Relaxed structures from a DFT study of these cases:
- tetrakis(ethylmethylamido)hafnium adsorbed on a full inhibitor layer of butanal (bound by butanal → C4H7O* + ½ H2; 3.8 per nm²) on bare Ru(0001)
- the reaction Hf(NEtMe)4 → C12H31HfN4* + H* (by C-H scission; Hf(NEtMe)4 = tetrakis(ethylmethylamido)hafnium) at a full inhibitor layer of butanal (bound by butanal → C4H7O* + ½ H2; 3.8 per nm²) on bare Ru(0001)
- the reaction [C4H7O]* + Hf(NEtMe)4 → NEtMe* + [C4H7O]Hf(NEtMe)3* (Hf(NEtMe)4 = tetrakis(ethylmethylamido)hafnium) at a full inhibitor layer of butanal (bound by butanal → C4H7O* + ½ H2; 3.8 per nm²) on bare Ru(0001)
- the reaction Hf(NEtMe)4 → Hf(NEtMe)3* + NEtMe* (Hf(NEtMe)4 = tetrakis(ethylmethylamido)hafnium) at a full inhibitor layer of butanal (bound by butanal → C4H7O* + ½ H2; 3.8 per nm²) on bare Ru(0001)
- tetrakis(ethylmethylamido)hafnium adsorbed on a full inhibitor layer of butanal (bound by butanal → C4H7O* + ½ H2; 3.8 per nm²), less one molecule per cell, on bare Ru(0001)
- the reaction Hf(NEtMe)4 → C12H31HfN4* + H* (by C-H scission; Hf(NEtMe)4 = tetrakis(ethylmethylamido)hafnium) at a full inhibitor layer of butanal (bound by butanal → C4H7O* + ½ H2; 3.8 per nm²), less one molecule per cell, on bare Ru(0001)
- the reaction [C4H7O]* + Hf(NEtMe)4 → NEtMe* + [C4H7O]Hf(NEtMe)3* (Hf(NEtMe)4 = tetrakis(ethylmethylamido)hafnium) at a full inhibitor layer of butanal (bound by butanal → C4H7O* + ½ H2; 3.8 per nm²), less one molecule per cell, on bare Ru(0001)
- the reaction Hf(NEtMe)4 → Hf(NEtMe)3* + NEtMe* (Hf(NEtMe)4 = tetrakis(ethylmethylamido)hafnium) at a full inhibitor layer of butanal (bound by butanal → C4H7O* + ½ H2; 3.8 per nm²), less one molecule per cell, on bare Ru(0001)

They can include metastable forms and reference structures, such as a clean host or a free molecule. Learned potentials proposed many of the starting structures, and made any amorphous part.

A slab (C32H67HfN4O5Ru100), relaxed in r2SCAN+rVV10 with the first 50 atoms held:
209
Lattice="13.485 0 0 -6.7425 11.6784 0 0 0 30" pbc="T T F"
Ru 0 1.557 6
Ru 2.697 1.557 6
Ru 5.394 1.557 6
Ru 8.091 1.557 6
Ru 10.788 1.557 6
Ru -1.349 3.893 6
Ru 1.348 3.893 6
Ru 4.045 3.893 6
Ru 6.742 3.893 6
Ru 9.439 3.893 6
Ru -2.697 6.229 6
Ru 0 6.229 6
Ru 2.697 6.229 6
Ru 5.394 6.229 6
Ru 8.091 6.229 6
Ru -4.046 8.564 6
Ru -1.349 8.564 6
Ru 1.348 8.564 6
Ru 4.045 8.564 6
Ru 6.742 8.564 6
Ru -5.394 10.9 6
Ru -2.697 10.9 6
Ru 0 10.9 6
Ru 2.697 10.9 6
Ru 5.394 10.9 6
Ru 1.348 0.779 8.126
Ru 4.045 0.779 8.126
Ru 6.742 0.779 8.126
Ru 9.439 0.779 8.126
Ru 12.136 0.779 8.126
Ru 0 3.114 8.126
Ru 2.697 3.114 8.126
Ru 5.394 3.114 8.126
Ru 8.091 3.114 8.126
Ru 10.788 3.114 8.126
Ru -1.349 5.45 8.126
Ru 1.348 5.45 8.126
Ru 4.045 5.45 8.126
Ru 6.742 5.45 8.126
Ru 9.439 5.45 8.126
Ru -2.697 7.786 8.126
Ru 0 7.786 8.126
Ru 2.697 7.786 8.126
Ru 5.394 7.786 8.126
Ru 8.091 7.786 8.126
Ru -4.046 10.121 8.126
Ru -1.349 10.121 8.126
Ru 1.348 10.121 8.126
Ru 4.045 10.121 8.126
Ru 6.742 10.121 8.126
Ru 2.688 1.557 10.236
Ru 5.401 1.552 10.247
Ru 8.087 1.567 10.242
Ru 10.799 1.555 10.222
Ru 9.434 3.881 10.246
Ru 5.399 6.213 10.241
Ru -1.349 8.56 10.234
Ru 4.047 8.563 10.24
Ru 6.752 8.55 10.243
Ru -2.692 10.878 10.235
Ru 2.694 10.889 10.232
Ru 5.382 10.894 10.241
Ru -0.002 1.559 10.269
Ru -1.349 3.881 10.274
Ru 1.347 3.89 10.26
Ru 4.043 3.882 10.256
Ru 6.732 3.883 10.292
Ru -2.707 6.24 10.258
Ru 0.004 6.221 10.255
Ru 2.685 6.231 10.259
Ru 8.071 6.236 10.256
Ru -4.057 8.555 10.271
Ru 1.345 8.555 10.259
Ru -5.409 10.893 10.27
Ru -0.016 10.907 10.25
Ru 4.003 0.733 12.334
Ru 9.4 0.738 12.338
Ru 1.355 0.766 12.299
Ru 6.772 0.793 12.301
Ru 12.148 0.785 12.274
Ru 2.759 3.113 12.297
Ru 5.333 3.114 12.335
Ru 8.142 3.146 12.316
Ru 10.722 3.12 12.319
Ru -1.378 5.445 12.269
Ru 1.313 5.437 12.336
Ru 4.051 5.451 12.275
Ru 6.746 5.455 12.326
Ru 9.412 5.483 12.269
Ru 0.013 7.767 12.31
Ru 2.715 7.805 12.313
Ru 8.086 7.759 12.307
Ru -4.076 10.093 12.293
Ru -1.317 10.114 12.31
Ru 1.357 10.12 12.266
Ru 4.099 10.148 12.285
Ru 6.678 10.126 12.334
Ru -0.032 3.089 12.395
Ru 5.367 7.747 12.387
Ru -2.704 7.76 12.394
O 3.885 2.822 14.139
O 9.404 2.878 14.132
O 5.204 9.962 14.119
C 2.859 0.597 14.232
H 1.871 1.133 14.232
C 4.151 7.746 14.227
H -0.276 7.904 14.203
H 3.183 8.349 14.161
C -1.301 8.471 14.17
C 8.385 0.637 14.271
H 7.38 1.138 14.295
O -1.23 9.77 14.338
H -4.038 10.067 14.315
C 3.974 1.49 14.373
C 9.493 1.544 14.357
O 0.954 5.208 14.352
C 5.274 8.631 14.383
C 0.802 3.902 14.482
H -1.335 5.835 14.514
H 1.254 10.182 14.523
C -0.438 3.224 14.586
H 3.693 5.632 14.596
H 6.804 5.603 14.636
C -2.415 7.668 14.576
H -1.325 3.843 14.697
H 12.448 1.144 14.81
H 1.702 3.348 14.774
H 4.809 1.182 15.008
H 10.351 1.23 14.954
C -3.91 10.964 14.984
H 6.051 3.331 15.068
H 8.368 4.931 15.058
H -3.011 5.656 15.052
C -2.128 6.3 15.129
C 3.982 6.551 15.145
H -3.186 8.226 15.102
H 6.073 8.348 15.065
C 1.698 11.036 15.077
H 8.271 7.435 15.181
H 2.748 10.772 15.248
C -0.506 1.933 15.368
H -2.93 10.785 15.43
H 0.503 1.548 15.519
C 7.511 5.457 15.512
H -6.013 10.906 15.511
H 4.931 6.317 15.639
H 1.934 7.011 15.639
H 7.605 2.796 15.734
C 6.66 3.29 15.985
C 7.947 6.812 16.023
C -5.037 10.855 16.003
C 2.88 6.854 16.159
H -0.119 11.375 16.201
C 0.935 11.163 16.393
N 6.895 4.63 16.504
H 7.135 7.319 16.548
H -4.977 9.901 16.533
H 11.305 2.547 16.6
H 3.502 3.717 16.629
C -1.607 6.326 16.567
H -0.679 6.9 16.627
C -1.177 2.133 16.724
H 6.121 2.673 16.711
H 8.781 6.715 16.724
H 3.124 7.757 16.727
H -4.977 11.659 16.742
H -1.405 5.314 16.926
H 2.734 6.026 16.855
H 8.091 0.297 16.998
H 0.988 10.237 16.969
H -2.337 6.788 17.238
H 12.223 1.188 17.267
H -0.605 2.831 17.34
H 9.268 3.678 17.31
H 1.92 3.701 17.427
H 2.953 2.273 17.483
C 2.958 3.365 17.51
H 5.554 8.239 18.007
H 4.677 6.714 18.091
H 4.854 1.481 18.409
H 9.587 2.329 18.416
C 9.449 3.42 18.356
Hf 6.632 4.728 18.526
H 10.405 3.878 18.655
C 5.328 7.383 18.666
C 3.599 3.894 18.795
H 3.502 4.986 18.815
N 5.001 3.546 18.944
H 7.829 8.319 18.898
N 6.529 6.684 19.071
C 5.194 2.135 19.227
N 8.359 3.872 19.197
H 6.254 1.916 19.387
H 4.732 7.76 19.507
C 7.548 7.547 19.636
H 3.028 3.527 19.664
H 8.446 6.943 19.809
H 4.649 1.828 20.134
C 8.596 3.546 20.59
H 8.686 2.453 20.715
H 6.311 8.926 20.782
H 9.564 3.965 20.91
C 7.143 8.237 20.936
H 6.522 3.648 21.239
H 7.978 8.813 21.339
H 7.422 5.16 21.436
C 7.497 4.071 21.5
H 6.838 7.503 21.685
H 7.698 3.814 22.541

A slab (C32H67HfN4O5Ru100), relaxed in r2SCAN+rVV10 with the first 50 atoms held:
209
Lattice="13.485 0 0 -6.7425 11.6784 0 0 0 30" pbc="T T F"
Ru 0 1.557 6
Ru 2.697 1.557 6
Ru 5.394 1.557 6
Ru 8.091 1.557 6
Ru 10.788 1.557 6
Ru -1.349 3.893 6
Ru 1.348 3.893 6
Ru 4.045 3.893 6
Ru 6.742 3.893 6
Ru 9.439 3.893 6
Ru -2.697 6.229 6
Ru 0 6.229 6
Ru 2.697 6.229 6
Ru 5.394 6.229 6
Ru 8.091 6.229 6
Ru -4.046 8.564 6
Ru -1.349 8.564 6
Ru 1.348 8.564 6
Ru 4.045 8.564 6
Ru 6.742 8.564 6
Ru -5.394 10.9 6
Ru -2.697 10.9 6
Ru 0 10.9 6
Ru 2.697 10.9 6
Ru 5.394 10.9 6
Ru 1.348 0.779 8.126
Ru 4.045 0.779 8.126
Ru 6.742 0.779 8.126
Ru 9.439 0.779 8.126
Ru 12.136 0.779 8.126
Ru 0 3.114 8.126
Ru 2.697 3.114 8.126
Ru 5.394 3.114 8.126
Ru 8.091 3.114 8.126
Ru 10.788 3.114 8.126
Ru -1.349 5.45 8.126
Ru 1.348 5.45 8.126
Ru 4.045 5.45 8.126
Ru 6.742 5.45 8.126
Ru 9.439 5.45 8.126
Ru -2.697 7.786 8.126
Ru 0 7.786 8.126
Ru 2.697 7.786 8.126
Ru 5.394 7.786 8.126
Ru 8.091 7.786 8.126
Ru -4.046 10.121 8.126
Ru -1.349 10.121 8.126
Ru 1.348 10.121 8.126
Ru 4.045 10.121 8.126
Ru 6.742 10.121 8.126
Ru -0.006 1.552 10.246
Ru 2.69 1.559 10.25
Ru 8.083 1.568 10.24
Ru 10.793 1.554 10.225
Ru 0.001 6.226 10.239
Ru 5.401 6.214 10.241
Ru 6.751 8.549 10.245
Ru -1.357 8.564 10.237
Ru 4.043 8.562 10.236
Ru -2.693 10.895 10.241
Ru -0.016 10.91 10.25
Ru 2.693 10.889 10.231
Ru 5.379 10.893 10.24
Ru 5.386 1.553 10.258
Ru -1.352 3.885 10.274
Ru 1.36 3.886 10.251
Ru 4.039 3.883 10.266
Ru 6.738 3.887 10.274
Ru 9.43 3.887 10.251
Ru -2.702 6.235 10.275
Ru 2.695 6.231 10.252
Ru 8.076 6.237 10.259
Ru -4.05 8.554 10.275
Ru 1.343 8.557 10.257
Ru -5.409 10.884 10.27
Ru 9.392 0.744 12.335
Ru 1.333 0.753 12.296
Ru 6.757 0.794 12.307
Ru 12.14 0.777 12.267
Ru 2.748 3.117 12.328
Ru 5.399 3.121 12.297
Ru 8.144 3.14 12.319
Ru 10.738 3.127 12.308
Ru -1.296 5.445 12.294
Ru 4.045 5.436 12.286
Ru 1.294 5.461 12.302
Ru 6.76 5.455 12.32
Ru 9.418 5.481 12.28
Ru 0.001 7.783 12.294
Ru 2.707 7.799 12.31
Ru 8.089 7.766 12.309
Ru -4.076 10.096 12.294
Ru -1.33 10.12 12.314
Ru 1.354 10.114 12.268
Ru 4.092 10.142 12.287
Ru 6.672 10.121 12.326
Ru 3.981 0.787 12.391
Ru -0.063 3.071 12.388
Ru 5.359 7.747 12.373
Ru -2.706 7.756 12.417
O 0.124 5.317 14.084
O 5.144 9.927 14.138
C 2.658 0.501 14.171
C 8.303 0.578 14.23
H 1.584 0.916 14.158
O 9.229 2.859 14.171
C 4.118 7.701 14.21
H 3.138 8.288 14.171
C -1.395 8.444 14.226
H 7.271 1.045 14.252
O 3.171 2.851 14.339
H -0.41 7.857 14.281
O -1.286 9.757 14.325
H -4.173 9.98 14.301
C 9.365 1.533 14.375
C 0.279 4.008 14.399
H 3.916 5.505 14.435
C 5.227 8.598 14.39
C 3.551 1.584 14.471
C -0.806 3.116 14.519
H -1.803 3.57 14.538
H 1.221 10.109 14.499
H 6.707 5.643 14.558
C -2.565 7.725 14.628
H 5.643 3.492 14.773
H 1.241 3.747 14.841
H 12.414 0.999 14.939
C -4.022 10.889 14.946
H 10.218 1.239 14.988
H -1.651 5.826 14.996
C 3.988 6.442 15.042
H -3.334 8.382 15.026
C 1.632 10.984 15.048
H 4.39 1.384 15.145
H 8.2 4.876 15.078
H 6.03 8.314 15.068
H 2.684 10.75 15.244
H -3.371 5.857 15.306
H 1.841 6.537 15.3
H -3.016 10.754 15.347
C -0.656 1.904 15.407
H 7.155 2.777 15.375
C -2.449 6.438 15.405
H 8.2 7.366 15.373
C 7.325 5.409 15.482
H 0.408 1.701 15.555
H 4.889 6.291 15.644
H -6.098 10.82 15.572
C 6.25 3.306 15.688
C 2.741 6.495 15.919
C -5.1 10.787 16.021
C 7.751 6.71 16.126
H -0.218 11.297 16.124
H 5.655 2.656 16.337
N 6.575 4.551 16.349
C 0.836 11.113 16.345
H 11.1 2.352 16.638
H 2.67 5.61 16.553
H 6.903 7.222 16.585
H 2.76 7.383 16.557
H -5.007 9.85 16.576
H -5.013 11.615 16.73
C 12.162 2.135 16.761
H 2.704 3.342 16.805
H 7.961 0.266 16.944
H 8.489 6.531 16.911
C -2.146 6.715 16.879
H 0.897 10.198 16.938
H -1.172 7.201 16.982
H 8.929 3.523 17.143
H -0.873 2.989 17.271
H -2.893 7.375 17.329
H 12.259 1.258 17.407
H -2.124 5.785 17.454
C 2.289 3.19 17.805
H 4.321 1.358 17.938
H 2.109 2.121 17.936
H 1.321 3.693 17.859
H 4.377 6.541 18.013
H 5.279 8.053 18.087
H 9.221 2.099 18.157
C 9.08 3.192 18.173
Hf 6.266 4.501 18.374
H 10.026 3.626 18.533
N 4.617 3.328 18.71
C 5.01 7.154 18.666
H 5.848 1.624 18.781
C 4.786 1.887 18.784
C 3.235 3.738 18.875
H 3.194 4.833 18.861
N 7.966 3.574 19.017
N 6.182 6.406 19.073
H 7.514 8.024 19.065
H 4.379 7.474 19.506
H 4.345 1.475 19.706
C 7.189 7.21 19.737
H 2.864 3.434 19.87
H 8.069 6.58 19.906
H 8.24 2.017 20.405
C 8.163 3.118 20.381
H 9.127 3.493 20.761
H 5.922 8.528 20.921
H 6.078 3.176 20.996
C 6.74 7.82 21.063
C 7.049 3.568 21.312
H 6.981 4.66 21.343
H 7.565 8.358 21.534
H 6.399 7.042 21.749
H 7.231 3.219 22.329

A slab (C32H67HfN4O5Ru100), relaxed in r2SCAN+rVV10 with the first 50 atoms held:
209
Lattice="13.485 0 0 -6.7425 11.6784 0 0 0 30" pbc="T T F"
Ru 0 1.557 6
Ru 2.697 1.557 6
Ru 5.394 1.557 6
Ru 8.091 1.557 6
Ru 10.788 1.557 6
Ru -1.349 3.893 6
Ru 1.348 3.893 6
Ru 4.045 3.893 6
Ru 6.742 3.893 6
Ru 9.439 3.893 6
Ru -2.697 6.229 6
Ru 0 6.229 6
Ru 2.697 6.229 6
Ru 5.394 6.229 6
Ru 8.091 6.229 6
Ru -4.046 8.564 6
Ru -1.349 8.564 6
Ru 1.348 8.564 6
Ru 4.045 8.564 6
Ru 6.742 8.564 6
Ru -5.394 10.9 6
Ru -2.697 10.9 6
Ru 0 10.9 6
Ru 2.697 10.9 6
Ru 5.394 10.9 6
Ru 1.348 0.779 8.126
Ru 4.045 0.779 8.126
Ru 6.742 0.779 8.126
Ru 9.439 0.779 8.126
Ru 12.136 0.779 8.126
Ru 0 3.114 8.126
Ru 2.697 3.114 8.126
Ru 5.394 3.114 8.126
Ru 8.091 3.114 8.126
Ru 10.788 3.114 8.126
Ru -1.349 5.45 8.126
Ru 1.348 5.45 8.126
Ru 4.045 5.45 8.126
Ru 6.742 5.45 8.126
Ru 9.439 5.45 8.126
Ru -2.697 7.786 8.126
Ru 0 7.786 8.126
Ru 2.697 7.786 8.126
Ru 5.394 7.786 8.126
Ru 8.091 7.786 8.126
Ru -4.046 10.121 8.126
Ru -1.349 10.121 8.126
Ru 1.348 10.121 8.126
Ru 4.045 10.121 8.126
Ru 6.742 10.121 8.126
Ru 8.086 1.548 10.248
Ru 5.396 1.553 10.247
Ru 10.781 1.558 10.225
Ru 1.354 3.891 10.242
Ru 9.436 3.885 10.247
Ru -2.703 6.24 10.246
Ru 2.694 6.233 10.247
Ru 5.386 6.219 10.229
Ru 6.754 8.549 10.235
Ru -1.353 8.564 10.232
Ru 4.044 8.561 10.246
Ru 5.39 10.888 10.231
Ru 2.704 1.55 10.266
Ru 0.004 1.561 10.262
Ru -1.352 3.882 10.257
Ru 4.042 3.876 10.26
Ru 6.734 3.884 10.268
Ru 0.004 6.223 10.252
Ru 8.08 6.236 10.251
Ru -4.054 8.561 10.269
Ru 1.348 8.559 10.264
Ru -5.398 10.895 10.258
Ru -2.694 10.901 10.266
Ru -0.007 10.905 10.251
Ru 2.685 10.904 10.265
Ru 1.333 0.754 12.269
Ru 6.731 0.784 12.295
Ru 12.139 0.785 12.262
Ru 2.706 3.099 12.316
Ru 5.38 3.117 12.304
Ru 8.043 3.115 12.297
Ru 10.761 3.1 12.313
Ru -1.374 5.425 12.263
Ru 1.36 5.449 12.325
Ru 4.069 5.414 12.276
Ru 6.725 5.428 12.315
Ru 9.403 5.463 12.289
Ru 0.01 7.759 12.304
Ru 2.708 7.806 12.31
Ru 8.084 7.769 12.302
Ru -4.082 10.1 12.297
Ru -1.323 10.092 12.317
Ru 1.356 10.119 12.285
Ru 4.092 10.132 12.279
Ru 6.685 10.12 12.322
Ru 4.046 0.782 12.42
Ru 9.388 0.756 12.375
Ru 0.01 3.09 12.368
Ru -2.714 7.73 12.383
Ru 5.352 7.735 12.385
H 8.061 4.671 13.38
C -1.346 8.266 14.142
O 5.411 9.993 14.087
H -0.31 7.72 14.189
C 10.377 1.506 14.313
O 10.477 2.829 14.327
C 1.182 3.915 14.304
C 4.345 7.799 14.349
O -1.304 9.568 14.324
H 2.183 3.396 14.372
O 1.215 5.222 14.369
H -1.353 5.606 14.391
H 3.367 8.336 14.351
C 5.488 8.661 14.355
H 11.32 0.936 14.466
C -2.451 7.448 14.546
H -3.503 10.26 14.483
H -4.963 11.284 14.467
C 3.624 0.705 14.627
C 9.175 0.79 14.574
C 0.032 3.111 14.563
H -0.274 0.964 14.84
H -0.853 3.673 14.843
C 5.002 0.677 14.929
H 8.32 1.41 14.854
H 3.159 1.637 14.939
H -3.042 5.399 14.877
H 6.357 8.369 14.95
H 3.384 10.584 14.872
C -3.969 11.163 14.925
H -1.214 11.408 14.866
H 3.631 5.862 14.963
C -2.169 6.046 15.012
H -3.228 7.976 15.1
H 1.644 10.533 15.093
H 5.353 6.134 15.18
H 7.773 6.107 15.158
C 0.183 1.822 15.345
C 4.373 6.606 15.276
C 2.54 11.14 15.285
H 1.244 1.574 15.425
O 5.664 1.666 15.47
H 6.079 4.391 15.939
H 3.858 3.546 15.979
C 7.794 5.744 16.195
H 9.632 3.394 16.286
C 7.116 4.427 16.28
C -4.167 10.903 16.419
H 8.824 5.721 16.54
C -1.673 5.989 16.457
H 0.076 10.731 16.475
H -0.722 6.517 16.557
H -4.813 10.036 16.581
C -0.425 1.967 16.739
H 11.985 2.152 16.662
N 7.587 3.331 16.745
C 4.113 7.023 16.725
H 2.45 2.826 16.762
H -1.528 4.957 16.785
H 7.227 6.467 16.792
H 3.087 7.38 16.848
C 2.774 11.301 16.786
H 2.112 0.089 16.902
C 3.335 3.453 16.934
H -1.369 9.873 16.943
H -3.208 10.729 16.908
H 10.418 0.215 16.965
H 4.785 7.834 17.019
H -2.395 6.467 17.128
C 8.987 3.262 17.159
H 2.966 4.449 17.216
H 8.679 0.122 17.284
H -0.273 1.067 17.34
H 0.016 2.814 17.269
H 2.908 10.329 17.265
C -0.504 10.424 17.348
H 4.263 6.189 17.415
H 0.761 8.687 17.528
Hf 5.952 1.92 17.558
H 9.179 2.285 17.593
H 9.225 4.02 17.908
N 4.213 2.908 17.955
N -0.943 11.617 18.055
C 0.318 9.442 18.182
H 1.125 9.946 18.718
H 1.527 2.663 18.875
H -0.3 8.92 18.915
H -2.5 10.612 19.089
H 2.467 1.214 19.241
H 6.197 4.388 19.221
N 6.903 2.437 19.346
C 3.635 3.041 19.287
C -1.66 11.299 19.278
C 2.334 2.269 19.493
H 3.452 4.108 19.499
H 7.887 0.613 19.626
H 7.915 4.274 19.608
H 4.674 0.526 19.731
C 6.927 3.817 19.806
H 8.868 2.031 20.046
H 4.376 2.701 20.012
H -1.014 10.831 20.032
C 7.848 1.609 20.069
H 2.015 2.338 20.535
H 7.581 1.488 21.127
C 6.624 4.011 21.292
H 6.556 5.075 21.524
H 5.677 3.541 21.566
H 7.406 3.587 21.922

A slab (C32H67HfN4O5Ru100), relaxed in r2SCAN+rVV10 with the first 50 atoms held:
209
Lattice="13.485 0 0 -6.7425 11.6784 0 0 0 30" pbc="T T F"
Ru 0 1.557 6
Ru 2.697 1.557 6
Ru 5.394 1.557 6
Ru 8.091 1.557 6
Ru 10.788 1.557 6
Ru -1.349 3.893 6
Ru 1.348 3.893 6
Ru 4.045 3.893 6
Ru 6.742 3.893 6
Ru 9.439 3.893 6
Ru -2.697 6.229 6
Ru 0 6.229 6
Ru 2.697 6.229 6
Ru 5.394 6.229 6
Ru 8.091 6.229 6
Ru -4.046 8.564 6
Ru -1.349 8.564 6
Ru 1.348 8.564 6
Ru 4.045 8.564 6
Ru 6.742 8.564 6
Ru -5.394 10.9 6
Ru -2.697 10.9 6
Ru 0 10.9 6
Ru 2.697 10.9 6
Ru 5.394 10.9 6
Ru 1.348 0.779 8.126
Ru 4.045 0.779 8.126
Ru 6.742 0.779 8.126
Ru 9.439 0.779 8.126
Ru 12.136 0.779 8.126
Ru 0 3.114 8.126
Ru 2.697 3.114 8.126
Ru 5.394 3.114 8.126
Ru 8.091 3.114 8.126
Ru 10.788 3.114 8.126
Ru -1.349 5.45 8.126
Ru 1.348 5.45 8.126
Ru 4.045 5.45 8.126
Ru 6.742 5.45 8.126
Ru 9.439 5.45 8.126
Ru -2.697 7.786 8.126
Ru 0 7.786 8.126
Ru 2.697 7.786 8.126
Ru 5.394 7.786 8.126
Ru 8.091 7.786 8.126
Ru -4.046 10.121 8.126
Ru -1.349 10.121 8.126
Ru 1.348 10.121 8.126
Ru 4.045 10.121 8.126
Ru 6.742 10.121 8.126
Ru 8.086 1.557 10.248
Ru 10.795 1.554 10.22
Ru 1.353 3.889 10.244
Ru 9.439 3.88 10.236
Ru -2.701 6.236 10.248
Ru 5.393 6.212 10.231
Ru -1.352 8.564 10.232
Ru 4.042 8.561 10.242
Ru 6.752 8.555 10.232
Ru -0.01 10.907 10.249
Ru 2.691 10.887 10.239
Ru 5.381 10.895 10.243
Ru 2.699 1.55 10.253
Ru 5.386 1.55 10.254
Ru 0.003 1.56 10.268
Ru -1.35 3.88 10.262
Ru 4.042 3.868 10.267
Ru 6.73 3.882 10.272
Ru 0.007 6.217 10.252
Ru 2.688 6.232 10.251
Ru 8.073 6.235 10.252
Ru -4.051 8.564 10.266
Ru 1.347 8.554 10.259
Ru -5.407 10.903 10.263
Ru -2.688 10.91 10.262
Ru 1.352 0.774 12.281
Ru 6.739 0.799 12.294
Ru 12.147 0.787 12.27
Ru 2.711 3.1 12.303
Ru 5.374 3.106 12.306
Ru 8.132 3.127 12.306
Ru 10.716 3.117 12.308
Ru -1.379 5.432 12.261
Ru 1.339 5.428 12.335
Ru 4.064 5.409 12.284
Ru 6.728 5.43 12.318
Ru 9.41 5.473 12.282
Ru 0.01 7.759 12.307
Ru 2.707 7.805 12.312
Ru 8.082 7.763 12.321
Ru -4.075 10.116 12.293
Ru -1.308 10.106 12.311
Ru 1.36 10.107 12.266
Ru 4.093 10.137 12.292
Ru 6.673 10.136 12.324
Ru 9.378 0.729 12.356
Ru -0.017 3.091 12.387
Ru -2.691 7.746 12.371
Ru 5.351 7.747 12.355
Ru 4.009 0.771 12.503
H 8.035 6.241 13.416
O 9.49 2.917 14.108
H -4.351 9.929 14.111
O 5.225 9.931 14.127
C 4.221 7.693 14.239
H -0.292 7.789 14.195
H 3.219 8.22 14.249
C -1.308 8.371 14.155
C 9.617 1.585 14.346
O -1.217 9.67 14.337
C 8.523 0.669 14.381
H 7.517 1.131 14.433
C 0.972 3.865 14.39
O 1.094 5.178 14.366
C 5.325 8.601 14.371
C 3.146 0.399 14.507
H 3.76 5.569 14.474
H -1.363 5.732 14.477
C -2.435 7.574 14.543
C -0.266 3.182 14.572
H 1.913 3.294 14.563
H 12.596 1.105 14.743
H 6.601 4.026 14.721
H 5.226 0.014 14.839
C 4.492 0.813 14.768
H 2.409 1.151 14.789
H -1.109 3.837 14.775
H 10.528 1.296 14.87
H 1.185 10.351 14.923
C -3.991 10.67 14.908
H -3.057 5.555 14.967
C 4.217 6.413 15.04
H 6.168 8.314 15.001
C -2.172 6.194 15.078
H -3.226 8.116 15.058
H 2.918 10.664 15.054
H 5.25 6.113 15.224
C 1.93 11.102 15.229
C -0.352 1.875 15.323
H -3.114 10.171 15.31
H -6.099 10.892 15.389
H 0.649 1.463 15.462
O 4.81 1.926 15.456
H 7.442 2.818 15.663
C 7.128 3.86 15.674
H 8.017 4.489 15.698
C -5.161 10.632 15.885
H 7.437 6.432 16.127
H 2.376 6.767 16.111
C 3.422 6.546 16.335
H -5.272 9.628 16.305
H 11.416 2.395 16.546
C -1.693 6.204 16.53
H -0.757 6.76 16.621
C -1.04 2.045 16.676
H -4.983 11.331 16.705
C 1.768 11.421 16.715
H 2.239 2.655 16.762
N 6.215 4.068 16.777
H -1.204 10.968 16.784
H 7.562 0.249 16.919
H -1.524 5.189 16.898
H 3.456 5.616 16.906
H 9.313 0.405 17.048
H 3.824 7.355 16.953
C 7.066 6.374 17.15
H 12.417 1.101 17.225
H -2.434 6.684 17.176
H -0.521 2.786 17.287
H -2.556 9.988 17.305
H 1.796 10.516 17.324
C 6.212 5.176 17.406
H 6.501 7.28 17.378
Hf 4.921 2.156 17.517
H 1.761 4.207 17.457
C 2.163 3.212 17.703
C -1.843 10.758 17.65
H 8.118 2.763 17.775
H 7.928 6.36 17.826
N 4.17 0.285 18.02
H 5.509 5.251 18.235
H 1.418 2.693 18.318
N 3.461 3.281 18.347
H -0.492 9.238 18.382
C -0.975 10.148 18.75
H -4.196 10.791 18.698
C 7.87 2.519 18.811
N 6.469 2.152 18.899
C -3.604 11.671 18.995
H 2.458 0.838 19.1
H 8.497 1.647 19.068
H -0.198 10.848 19.06
H 3.108 5.081 19.364
H 9.315 3.987 19.488
C 3.467 4.058 19.574
H 7.633 4.547 19.554
H -1.565 9.878 19.628
C 8.288 3.685 19.708
H 4.505 4.149 19.912
H -3.207 11.45 19.998
H 5.138 1.235 20.247
C 6.147 1.649 20.225
H 1.582 3.391 20.447
H 6.836 0.849 20.542
C 2.638 3.465 20.71
H 8.242 3.42 20.765
H 6.191 2.436 20.992
H 2.998 2.466 20.965
H 2.713 4.094 21.599
